Relaxed surfaces of Pt2GeP2S (Pc)

Miller indices refer to the conventional cell with roughly a = 5.8 Å, b = 5.8 Å, c = 5.8 Å, beta = 91.2°. A slab's termination, or an adsorbate's site, needn't be the most stable one. Unless it was free, the lattice is the bulk crystal's, which may come from another functional.

A (010) slab (4 Ge, 8 P, 8 Pt and 4 S atoms), relaxed in r2SCAN:
24
Lattice="5.8036 0 0 -0.1346 5.8097 0 0 0 24.26" pbc="T T F"
S 5.084 2.177 7.032
P 3.474 5.053 7.238
Pt 2.886 2.853 7.834
Pt 5.748 0.038 7.91
P 2.265 0.596 8.345
Ge 0.573 3.549 8.34
Ge 3.494 3.639 10.013
P 5.151 0.656 10.054
Pt 5.735 2.924 10.648
Pt 2.87 0.033 10.675
S 2.167 2.277 11.301
P 0.494 5.187 11.285
S 5.069 2.277 12.959
P 3.396 5.187 12.976
Pt 5.772 0.033 13.585
Pt 2.833 2.924 13.612
P 2.249 0.656 14.206
Ge 0.592 3.639 14.247
P 5.167 0.596 15.915
Ge 3.475 3.549 15.92
Pt 2.846 0.038 16.35
Pt -0.016 2.853 16.426
P 0.572 5.053 17.022
S 2.182 2.177 17.228

A (100) slab (4 Ge, 8 P, 8 Pt and 4 S atoms), relaxed in r2SCAN with the first 12 atoms held:
24
Lattice="5.8036 0 0 0 5.8164 0 0 0 24.2193" pbc="T T F"
P 0.509 0.822 10.034
P 3.41 4.995 10.034
Pt 2.769 1.445 10.675
Pt 5.67 4.372 10.675
P 5.023 2.103 11.3
P 2.121 3.714 11.3
S 2.051 0.796 12.92
S 4.952 5.02 12.92
Pt 5.596 1.453 13.574
Pt 2.694 4.364 13.574
Ge 3.352 2.124 14.255
Ge 0.45 3.692 14.255
S 2.178 0.81 7.015
S 5.079 5.006 7.015
Pt 0.004 1.372 7.874
Pt 2.906 4.444 7.874
Ge 3.511 2.092 8.391
Ge 0.609 3.725 8.391
P 0.144 0.823 15.92
P 3.046 4.993 15.92
Pt 2.383 1.454 16.367
Pt 5.285 4.363 16.367
P 4.541 2.167 16.975
P 1.639 3.649 16.975

A (001) slab (4 Ge, 8 P, 8 Pt and 4 S atoms), relaxed in r2SCAN with the first 12 atoms held:
24
Lattice="5.8112 0 0 0 5.8164 0 0 0 24.2551" pbc="T T F"
P 0.433 2.103 10.044
S 2.055 5.02 10.011
Pt 2.694 1.453 10.669
Pt 5.605 4.372 10.677
P 4.949 0.822 11.304
Ge 3.36 3.692 11.343
S 1.987 0.796 12.912
P 0.366 3.714 12.945
Pt 5.538 1.445 13.578
Pt 2.627 4.364 13.57
Ge 3.292 2.124 14.244
P 4.882 4.995 14.205
S 2.181 0.723 6.996
P 0.637 3.583 7.297
Pt 2.777 4.355 7.848
Pt 5.805 1.406 7.922
P 5.07 4.949 8.322
Ge 3.442 2.073 8.363
P 0.264 2.006 15.914
S 1.889 4.924 15.982
Pt 5.419 4.304 16.334
Pt 2.535 1.315 16.395
P 4.73 0.621 17.009
Ge 3.321 3.452 17.08
